Relaxed structures: Zr3Ru4Ga

One point defect at a time was put into Zr3Ru4Ga: Ru-on-Zr antisite (8-fold site); Zr vacancy (14-fold site); Ga-on-Ru antisite (14-fold site). The perfect cell has 32 atoms. Its lattice was held, and the atoms relaxed.

Zr3Ru4Ga (R-3m), relaxed in r2SCAN:
{"group": "R-3m", "cell": {"a": 4.522, "c": 22.133}, "sites": [["Ga", "3b", 0, 0, 0.5], ["Ru", "6c", 0, 0, 0.1236], ["Ru", "6c", 0, 0, 0.3755], ["Zr", "3a", 0, 0, 0], ["Zr", "6c", 0, 0, 0.2443]]}

Zr3Ru4Ga (R-3m), relaxed in PBEsol:
{"group": "R-3m", "cell": {"a": 4.49, "c": 21.984}, "sites": [["Ga", "3b", 0, 0, 0.5], ["Ru", "6c", 0, 0, 0.1236], ["Ru", "6c", 0, 0, 0.3754], ["Zr", "3a", 0, 0, 0], ["Zr", "6c", 0, 0, 0.2445]]}

A neutral Ru-on-Zr antisite (8-fold site) in Zr3Ru4Ga (R-3m), 32-atom cell, relaxed in r2SCAN:
{"group": "R-3m", "cell": {"a": 9.044, "c": 22.133}, "sites": [["Ga", "3b", 0, 0, 0.5], ["Ga", "9d", 0, 0.5, 0.5], ["Ru", "3a", 0, 0, 0], ["Ru", "6c", 0, 0, 0.1224], ["Ru", "6c", 0, 0, 0.3752], ["Ru", "18h", 0.0015, 0.5007, 0.8761], ["Ru", "18h", 0.0047, 0.5024, 0.6255], ["Zr", "6c", 0, 0, 0.2446], ["Zr", "9e", 0, 0.5, 0], ["Zr", "18h", 0.0041, 0.5021, 0.7543]]}

A neutral Ru-on-Zr antisite (8-fold site) in Zr3Ru4Ga (R-3m), 32-atom cell, relaxed in PBEsol:
{"group": "R-3m", "cell": {"a": 8.98, "c": 21.984}, "sites": [["Ga", "3b", 0, 0, 0.5], ["Ga", "9d", 0, 0.5, 0.5], ["Ru", "3a", 0, 0, 0], ["Ru", "6c", 0, 0, 0.1227], ["Ru", "6c", 0, 0, 0.3752], ["Ru", "18h", 0.0013, 0.5007, 0.876], ["Ru", "18h", 0.0043, 0.5021, 0.6254], ["Zr", "6c", 0, 0, 0.2449], ["Zr", "9e", 0, 0.5, 0], ["Zr", "18h", 0.0043, 0.5021, 0.754]]}

A neutral Zr vacancy (14-fold site) in Zr3Ru4Ga (R-3m), 32-atom cell, relaxed in r2SCAN:
{"group": "R3m", "cell": {"a": 9.044, "c": 22.133}, "sites": [["Ga", "3a", 0, 0, 0.5013], ["Ga", "9b", 0.168, 0.336, 0.8346], ["Ru", "3a", 0, 0, 0.1358], ["Ru", "3a", 0, 0, 0.3808], ["Ru", "3a", 0, 0, 0.624], ["Ru", "3a", 0, 0, 0.8745], ["Ru", "9b", 0.0017, 0.5008, 0.3752], ["Ru", "9b", 0.0025, 0.5013, 0.6229], ["Ru", "9b", 0.005, 0.5025, 0.876], ["Ru", "9b", 0.1673, 0.3346, 0.4557], ["Zr", "3a", 0, 0, 0.0006], ["Zr", "3a", 0, 0, 0.7533], ["Zr", "9b", 0.0003, 0.5002, 0.2436], ["Zr", "9b", 0.0047, 0.5023, 0.7567], ["Zr", "9b", 0.0134, 0.5067, 0.997]]}

A neutral Zr vacancy (14-fold site) in Zr3Ru4Ga (R-3m), 32-atom cell, relaxed in PBEsol:
{"group": "R3m", "cell": {"a": 8.98, "c": 21.984}, "sites": [["Ga", "3a", 0, 0, 0.0013], ["Ga", "9b", 0.1676, 0.3353, 0.3344], ["Ru", "3a", 0, 0, 0.1242], ["Ru", "3a", 0, 0, 0.3747], ["Ru", "3a", 0, 0, 0.6362], ["Ru", "3a", 0, 0, 0.8808], ["Ru", "9b", 0.0016, 0.5008, 0.875], ["Ru", "9b", 0.0023, 0.5011, 0.1229], ["Ru", "9b", 0.0062, 0.5031, 0.3762], ["Ru", "9b", 0.1673, 0.3345, 0.9556], ["Zr", "3a", 0, 0, 0.2531], ["Zr", "3a", 0, 0, 0.5005], ["Zr", "9b", 0.0005, 0.5003, 0.7438], ["Zr", "9b", 0.005, 0.5025, 0.2565], ["Zr", "9b", 0.0135, 0.5067, 0.4971]]}

A neutral Ga-on-Ru antisite (14-fold site) in Zr3Ru4Ga (R-3m), 32-atom cell, relaxed in r2SCAN:
{"group": "R3m", "cell": {"a": 9.044, "c": 22.133}, "sites": [["Ga", "3a", 0, 0, 0.0045], ["Ga", "3a", 0, 0, 0.8803], ["Ga", "9b", 0.1671, 0.3343, 0.3332], ["Ru", "3a", 0, 0, 0.1253], ["Ru", "3a", 0, 0, 0.3762], ["Ru", "3a", 0, 0, 0.6243], ["Ru", "9b", 0, 0.5, 0.3762], ["Ru", "9b", 0.0026, 0.5013, 0.6224], ["Ru", "9b", 0.1668, 0.3337, 0.2083], ["Ru", "9b", 0.1671, 0.3341, 0.4579], ["Zr", "3a", 0, 0, 0.256], ["Zr", "3a", 0, 0, 0.4989], ["Zr", "3a", 0, 0, 0.7446], ["Zr", "9b", 0.006, 0.503, 0.2555], ["Zr", "9b", 0.1668, 0.3337, 0.0771], ["Zr", "9b", 0.1686, 0.3372, 0.8328]]}

A neutral Ga-on-Ru antisite (14-fold site) in Zr3Ru4Ga (R-3m), 32-atom cell, relaxed in PBEsol:
{"group": "R3m", "cell": {"a": 8.98, "c": 21.984}, "sites": [["Ga", "3a", 0, 0, 0.0042], ["Ga", "3a", 0, 0, 0.8799], ["Ga", "9b", 0.1669, 0.3339, 0.3332], ["Ru", "3a", 0, 0, 0.1255], ["Ru", "3a", 0, 0, 0.3764], ["Ru", "3a", 0, 0, 0.6244], ["Ru", "9b", 0.0001, 0.5, 0.3762], ["Ru", "9b", 0.0025, 0.5012, 0.6224], ["Ru", "9b", 0.1669, 0.3338, 0.2082], ["Ru", "9b", 0.1671, 0.3342, 0.458], ["Zr", "3a", 0, 0, 0.2558], ["Zr", "3a", 0, 0, 0.4989], ["Zr", "3a", 0, 0, 0.7448], ["Zr", "9b", 0.006, 0.503, 0.2552], ["Zr", "9b", 0.1668, 0.3336, 0.0773], ["Zr", "9b", 0.1686, 0.3372, 0.8328]]}
